Relaxed structures: Fm-3m CaO(100) on C2/c Lu2SiO5(20-1)

10 cells of CaO(100) on 2 of Lu2SiO5(20-1), with [011] along [010]; the film is strained by +2.9% and −3.2% in the plane and +0.2% along its normal. The learned potential PET-MAD placed the film on the substrate, for up to three pairs of terminations. DFT then relaxed up to 6 Å on each side of the interface, with the rest of the substrate held and the rest of the film rigid, and the same atoms of each slab alone.

The interface (80 Ca, 48 Lu, 200 O and 24 Si atoms), relaxed in r2SCAN+rVV10:
352
Lattice="6.5639 0 0 0 17.4338 0 0 0 53.76" pbc="T T F"
O 2.997 0.601 7.385
O 6.279 9.318 7.385
O 0.324 5.476 7.943
O 3.606 14.193 7.943
O 3.691 3.024 8.3
Lu 4.837 4.913 8.342
O 0.409 11.741 8.3
Lu 1.555 13.63 8.342
O 4.793 7.113 8.367
O 1.511 15.83 8.367
Si 2.693 1.709 8.481
Si 5.976 10.426 8.481
Lu 0.307 7.59 8.559
Lu 3.589 16.307 8.559
O 2.414 8.329 8.834
O 5.696 17.046 8.834
O 1.18 2.218 8.903
O 4.462 10.935 8.903
Lu 5.479 1.732 9.392
O 3.083 5.723 9.39
Si 3.546 7.3 9.38
Lu 2.197 10.449 9.392
O 6.365 14.44 9.39
Si 0.264 16.017 9.38
Lu 1.329 4.478 9.506
Lu 4.611 13.195 9.506
O 3.309 0.991 9.868
O 5.765 3.899 9.909
O 0.027 9.708 9.868
O 2.483 12.616 9.909
O 0.718 6.454 10.516
O 4 15.171 10.516
O 4.11 7.797 10.818
O 0.828 16.514 10.818
O 5.949 1.605 11.402
O 2.667 10.321 11.402
Lu 1.679 1.026 11.595
Lu 4.961 9.743 11.595
O 1.408 3.58 11.737
O 4.69 12.297 11.737
Lu 5.776 3.77 12.066
Si 0.562 6.829 12.068
Lu 2.494 12.487 12.066
Si 3.844 15.546 12.068
O 3.778 4.668 12.192
O 0.497 13.385 12.192
O 6.502 8.3 12.323
O 3.22 17.017 12.323
O 3.245 2.142 12.728
O 6.527 10.858 12.728
Si 2.674 3.656 12.797
O 6.132 5.783 12.81
Lu 4.1 6.755 12.792
Si 5.956 12.373 12.797
O 2.85 14.5 12.81
Lu 0.818 15.472 12.792
O 1.917 6.9 12.99
O 5.199 15.617 12.99
Lu 4.964 0.752 13.138
Lu 1.682 9.469 13.138
O 0.643 0.198 13.354
O 3.926 8.915 13.354
O 5.581 2.742 13.96
O 2.299 11.459 13.96
O 2.299 4.096 14.303
O 5.581 12.813 14.303
O 3.926 6.641 14.909
O 0.643 15.357 14.909
Lu 1.682 6.087 15.125
Lu 4.964 14.804 15.125
O 1.917 8.655 15.273
O 5.199 17.372 15.273
Lu 0.818 0.083 15.471
Si 5.956 3.183 15.466
Lu 4.1 8.8 15.471
Si 2.674 11.899 15.466
O 2.813 1.014 15.61
O 6.526 4.699 15.594
O 6.095 9.731 15.61
O 3.244 13.416 15.594
O 0.469 2.159 16.12
O 0.038 7.191 16.135
O 3.751 10.875 16.12
O 3.32 15.908 16.135
Lu 2.464 3.09 16.259
Si 0.608 8.707 16.263
Lu 5.746 11.806 16.259
Si 3.89 17.424 16.263
O 4.647 3.234 16.457
O 1.365 11.951 16.457
Lu 4.882 5.803 16.605
Lu 1.6 14.52 16.605
O 2.638 5.249 16.821
O 5.92 13.966 16.821
O 4.265 7.794 17.426
O 0.983 16.51 17.426
O 4.265 0.431 17.77
O 0.983 9.148 17.77
O 2.638 2.975 18.376
O 5.92 11.692 18.376
Lu 4.882 2.421 18.592
Lu 1.6 11.138 18.592
O 4.647 4.99 18.74
O 1.365 13.707 18.74
Lu 2.464 5.135 18.938
Si 3.89 8.234 18.933
Lu 5.746 13.852 18.938
Si 0.608 16.951 18.933
O 0.038 1.033 19.061
O 0.469 6.066 19.076
O 3.32 9.75 19.061
O 3.751 14.783 19.076
O 6.526 3.526 19.602
O 2.813 7.21 19.586
O 3.244 12.243 19.602
O 6.095 15.927 19.586
Si 5.956 5.042 19.73
Lu 0.818 8.141 19.725
Si 2.674 13.759 19.73
Lu 4.1 16.858 19.725
O 5.199 8.286 19.923
O 1.917 17.003 19.923
Lu 1.682 2.138 20.071
Lu 4.964 10.855 20.071
O 3.926 1.584 20.287
O 0.643 10.301 20.287
O 2.299 4.128 20.893
O 5.581 12.845 20.893
O 5.581 5.482 21.236
O 2.299 14.199 21.236
O 0.643 8.027 21.842
O 3.926 16.743 21.842
Lu 4.964 7.473 22.058
Lu 1.682 16.189 22.058
O 1.917 1.325 22.206
O 5.199 10.041 22.206
Lu 4.106 1.407 22.425
Si 2.694 4.566 22.4
Lu 0.845 10.188 22.375
O 2.822 11.226 22.351
Si 5.954 13.29 22.405
O 6.487 14.821 22.384
O 3.268 6.082 22.463
O 6.114 2.381 22.594
O 3.166 8.685 22.763
O 3.77 3.533 23.039
Si 3.811 10.148 23.031
O 0.507 12.279 23.012
Lu 5.776 4.426 23.121
O 0.038 17.307 23.104
Lu 2.47 13.201 23.196
Si 0.642 1.371 23.257
O 1.405 4.678 23.44
Lu 1.634 7.186 23.483
O 4.685 13.343 23.483
Lu 4.99 15.854 23.616
O 5.94 6.621 23.731
O 2.726 15.336 23.748
O 4.075 0.432 24.432
O 0.896 9.14 24.354
O 3.992 10.543 24.585
O 1.002 1.802 24.773
O 3.247 7.327 25.061
O 0.192 15.233 25.069
O 5.854 4.376 25.266
O 2.492 13.11 25.463
Lu 1.487 3.806 25.621
Lu 5.439 6.472 25.669
Lu 4.649 12.455 25.729
Lu 2.288 15.264 25.733
Si 0.273 9.582 25.779
O 6.378 11.143 25.832
Si 3.82 0.877 25.975
O 1.047 6.237 26.131
O 4.45 14.889 26.122
O 5.639 8.581 26.247
O 3.059 2.324 26.318
O 3.362 5.032 26.274
Si 2.633 6.493 26.346
Lu 3.554 9.294 26.263
Si 6.033 15.053 26.521
O 5.25 1.203 26.664
O 2.789 17.219 26.668
Lu 4.927 3.428 26.905
O 1.486 9.648 26.875
Lu 0.85 0.969 26.99
Lu 1.523 11.888 27.018
O 3.622 11.236 27.146
O 6.435 13.555 27.114
O 0.466 3.06 27.293
O 0.102 16.292 27.354
O 3.27 7.394 27.504
O 4.813 4.376 28.892
O 1.434 1.07 29.174
O 1.53 11.738 29.195
Ca 3.202 16.805 29.386
Ca 3.107 2.859 29.545
Ca 3.269 9.912 29.548
Ca 6.523 2.927 29.579
Ca 0.039 6.492 29.575
Ca 3.224 6.474 29.566
Ca 6.501 9.85 29.564
Ca 6.45 13.427 29.555
Ca 6.421 16.741 29.606
O 4.764 1.194 29.69
O 1.592 4.719 29.737
O 4.928 8.176 29.724
Ca 3.28 13.38 29.656
O 1.635 15.059 29.693
O 4.807 15.098 29.705
O 1.564 8.16 29.784
O 4.904 11.618 29.785
Ca 4.825 1.151 31.947
O 3.191 2.911 31.928
Ca 1.556 1.13 32.006
O 6.49 2.917 31.968
Ca 1.577 4.674 31.982
O 3.268 6.369 31.998
O 6.458 6.354 31.955
Ca 1.591 8.167 32.007
Ca 4.869 8.156 31.985
O 3.194 9.918 31.968
O 6.537 9.906 31.998
Ca 1.562 11.644 32.015
Ca 4.874 11.625 32.008
O 3.2 13.349 31.993
O 6.513 13.377 32.004
Ca 1.579 15.115 31.974
Ca 4.835 15.123 32.002
O 3.176 16.888 31.979
O 6.499 16.872 31.992
Ca 4.849 4.643 32.052
O 1.571 1.169 34.378
O 4.852 1.169 34.378
Ca 3.211 2.912 34.378
Ca 6.493 2.912 34.378
O 1.571 4.656 34.378
O 4.852 4.656 34.378
Ca 3.211 6.399 34.378
Ca 6.493 6.399 34.378
O 1.571 8.142 34.378
O 4.852 8.142 34.378
Ca 3.211 9.886 34.378
Ca 6.493 9.886 34.378
O 1.571 11.629 34.378
O 4.852 11.629 34.378
Ca 3.211 13.372 34.378
Ca 6.493 13.372 34.378
O 1.571 15.116 34.378
O 4.852 15.116 34.378
Ca 3.211 16.859 34.378
Ca 6.493 16.859 34.378
Ca 1.571 1.169 36.779
Ca 4.852 1.169 36.779
O 3.211 2.912 36.779
O 6.493 2.912 36.779
Ca 1.571 4.656 36.779
Ca 4.852 4.656 36.779
O 3.211 6.399 36.779
O 6.493 6.399 36.779
Ca 1.571 8.142 36.779
Ca 4.852 8.142 36.779
O 3.211 9.886 36.779
O 6.493 9.886 36.779
Ca 1.571 11.629 36.779
Ca 4.852 11.629 36.779
O 3.211 13.372 36.779
O 6.493 13.372 36.779
Ca 1.571 15.116 36.779
Ca 4.852 15.116 36.779
O 3.211 16.859 36.779
O 6.493 16.859 36.779
O 1.571 1.169 39.181
O 4.852 1.169 39.181
Ca 3.211 2.912 39.181
Ca 6.493 2.912 39.181
O 1.571 4.656 39.181
O 4.852 4.656 39.181
Ca 3.211 6.399 39.181
Ca 6.493 6.399 39.181
O 1.571 8.142 39.181
O 4.852 8.142 39.181
Ca 3.211 9.886 39.181
Ca 6.493 9.886 39.181
O 1.571 11.629 39.181
O 4.852 11.629 39.181
Ca 3.211 13.372 39.181
Ca 6.493 13.372 39.181
O 1.571 15.116 39.181
O 4.852 15.116 39.181
Ca 3.211 16.859 39.181
Ca 6.493 16.859 39.181
Ca 1.571 1.169 41.582
Ca 4.852 1.169 41.582
O 3.211 2.912 41.582
O 6.493 2.912 41.582
Ca 1.571 4.656 41.582
Ca 4.852 4.656 41.582
O 3.211 6.399 41.582
O 6.493 6.399 41.582
Ca 1.571 8.142 41.582
Ca 4.852 8.142 41.582
O 3.211 9.886 41.582
O 6.493 9.886 41.582
Ca 1.571 11.629 41.582
Ca 4.852 11.629 41.582
O 3.211 13.372 41.582
O 6.493 13.372 41.582
Ca 1.571 15.116 41.582
Ca 4.852 15.116 41.582
O 3.211 16.859 41.582
O 6.493 16.859 41.582
O 1.57 1.168 43.962
O 4.851 1.168 43.962
Ca 3.213 2.911 43.972
Ca 6.495 2.911 43.972
O 1.57 4.655 43.962
O 4.851 4.655 43.962
Ca 3.213 6.398 43.972
Ca 6.495 6.398 43.972
O 1.57 8.142 43.962
O 4.851 8.142 43.962
Ca 3.213 9.885 43.972
Ca 6.495 9.885 43.972
O 1.57 11.628 43.962
O 4.851 11.628 43.962
Ca 3.213 13.372 43.972
Ca 6.495 13.372 43.972
O 1.57 15.115 43.962
O 4.851 15.115 43.962
Ca 3.213 16.858 43.972
Ca 6.495 16.858 43.972
Ca 1.571 1.166 46.337
Ca 4.854 1.166 46.337
O 3.211 2.909 46.305
O 6.493 2.909 46.305
Ca 1.571 4.652 46.337
Ca 4.854 4.652 46.337
O 3.211 6.396 46.305
O 6.493 6.396 46.305
Ca 1.571 8.139 46.337
Ca 4.854 8.139 46.337
O 3.211 9.882 46.305
O 6.493 9.882 46.305
Ca 1.571 11.626 46.337
Ca 4.854 11.626 46.337
O 3.211 13.369 46.305
O 6.493 13.369 46.305
Ca 1.571 15.113 46.337
Ca 4.854 15.113 46.337
O 3.211 16.856 46.305
O 6.493 16.856 46.305

The strained slab of Fm-3m CaO(100) alone (80 Ca and 80 O atoms), relaxed in r2SCAN+rVV10:
160
Lattice="6.5639 0 0 0 17.4338 0 0 0 30.24" pbc="T T F"
O 1.576 1.164 6.794
O 4.858 1.164 6.794
Ca 3.218 2.907 6.773
Ca 6.5 2.907 6.773
O 1.576 4.65 6.794
O 4.858 4.65 6.794
Ca 3.218 6.394 6.773
Ca 6.5 6.394 6.773
O 1.576 8.137 6.794
O 4.858 8.137 6.794
Ca 3.218 9.881 6.773
Ca 6.5 9.881 6.773
O 1.576 11.624 6.794
O 4.858 11.624 6.794
Ca 3.218 13.368 6.773
Ca 6.5 13.368 6.773
O 1.576 15.111 6.794
O 4.858 15.111 6.794
Ca 3.218 16.854 6.773
Ca 6.5 16.854 6.773
Ca 1.577 1.164 9.132
Ca 4.859 1.164 9.132
O 3.217 2.908 9.122
O 6.499 2.908 9.122
Ca 1.577 4.651 9.132
Ca 4.859 4.651 9.132
O 3.217 6.394 9.122
O 6.499 6.394 9.122
Ca 1.577 8.138 9.132
Ca 4.859 8.138 9.132
O 3.217 9.881 9.122
O 6.499 9.881 9.122
Ca 1.577 11.624 9.132
Ca 4.859 11.624 9.132
O 3.217 13.368 9.122
O 6.499 13.368 9.122
Ca 1.577 15.111 9.132
Ca 4.859 15.111 9.132
O 3.217 16.855 9.122
O 6.499 16.855 9.122
O 1.577 1.165 11.518
O 4.859 1.165 11.518
Ca 3.217 2.908 11.518
Ca 6.5 2.908 11.518
O 1.577 4.652 11.518
O 4.859 4.652 11.518
Ca 3.217 6.395 11.518
Ca 6.5 6.395 11.518
O 1.577 8.138 11.518
O 4.859 8.138 11.518
Ca 3.217 9.882 11.518
Ca 6.5 9.882 11.518
O 1.577 11.625 11.518
O 4.859 11.625 11.518
Ca 3.217 13.368 11.518
Ca 6.5 13.368 11.518
O 1.577 15.112 11.518
O 4.859 15.112 11.518
Ca 3.217 16.855 11.518
Ca 6.5 16.855 11.518
Ca 1.577 1.165 13.92
Ca 4.859 1.165 13.92
O 3.217 2.908 13.92
O 6.5 2.908 13.92
Ca 1.577 4.652 13.92
Ca 4.859 4.652 13.92
O 3.217 6.395 13.92
O 6.5 6.395 13.92
Ca 1.577 8.138 13.92
Ca 4.859 8.138 13.92
O 3.217 9.882 13.92
O 6.5 9.882 13.92
Ca 1.577 11.625 13.92
Ca 4.859 11.625 13.92
O 3.217 13.368 13.92
O 6.5 13.368 13.92
Ca 1.577 15.112 13.92
Ca 4.859 15.112 13.92
O 3.217 16.855 13.92
O 6.5 16.855 13.92
O 1.577 1.165 16.321
O 4.859 1.165 16.321
Ca 3.217 2.908 16.321
Ca 6.5 2.908 16.321
O 1.577 4.652 16.321
O 4.859 4.652 16.321
Ca 3.217 6.395 16.321
Ca 6.5 6.395 16.321
O 1.577 8.138 16.321
O 4.859 8.138 16.321
Ca 3.217 9.882 16.321
Ca 6.5 9.882 16.321
O 1.577 11.625 16.321
O 4.859 11.625 16.321
Ca 3.217 13.368 16.321
Ca 6.5 13.368 16.321
O 1.577 15.112 16.321
O 4.859 15.112 16.321
Ca 3.217 16.855 16.321
Ca 6.5 16.855 16.321
Ca 1.577 1.165 18.723
Ca 4.859 1.165 18.723
O 3.217 2.908 18.723
O 6.5 2.908 18.723
Ca 1.577 4.652 18.723
Ca 4.859 4.652 18.723
O 3.217 6.395 18.723
O 6.5 6.395 18.723
Ca 1.577 8.138 18.723
Ca 4.859 8.138 18.723
O 3.217 9.882 18.723
O 6.5 9.882 18.723
Ca 1.577 11.625 18.723
Ca 4.859 11.625 18.723
O 3.217 13.368 18.723
O 6.5 13.368 18.723
Ca 1.577 15.112 18.723
Ca 4.859 15.112 18.723
O 3.217 16.855 18.723
O 6.5 16.855 18.723
O 1.576 1.164 21.102
O 4.858 1.164 21.102
Ca 3.219 2.907 21.113
Ca 6.501 2.907 21.113
O 1.576 4.651 21.102
O 4.858 4.651 21.102
Ca 3.219 6.394 21.113
Ca 6.501 6.394 21.113
O 1.576 8.138 21.102
O 4.858 8.138 21.102
Ca 3.219 9.881 21.113
Ca 6.501 9.881 21.113
O 1.576 11.625 21.102
O 4.858 11.625 21.102
Ca 3.219 13.368 21.113
Ca 6.501 13.368 21.113
O 1.576 15.111 21.102
O 4.858 15.111 21.102
Ca 3.219 16.854 21.113
Ca 6.501 16.854 21.113
O 3.217 2.905 23.446
O 6.499 2.905 23.446
O 3.217 6.392 23.446
O 6.499 6.392 23.446
O 3.217 9.878 23.446
O 6.499 9.878 23.446
O 3.217 13.365 23.446
O 6.499 13.365 23.446
O 3.217 16.852 23.446
O 6.499 16.852 23.446
Ca 1.578 1.162 23.478
Ca 4.86 1.162 23.478
Ca 1.578 4.649 23.478
Ca 4.86 4.649 23.478
Ca 1.578 8.135 23.478
Ca 4.86 8.135 23.478
Ca 1.578 11.622 23.478
Ca 4.86 11.622 23.478
Ca 1.578 15.109 23.478
Ca 4.86 15.109 23.478
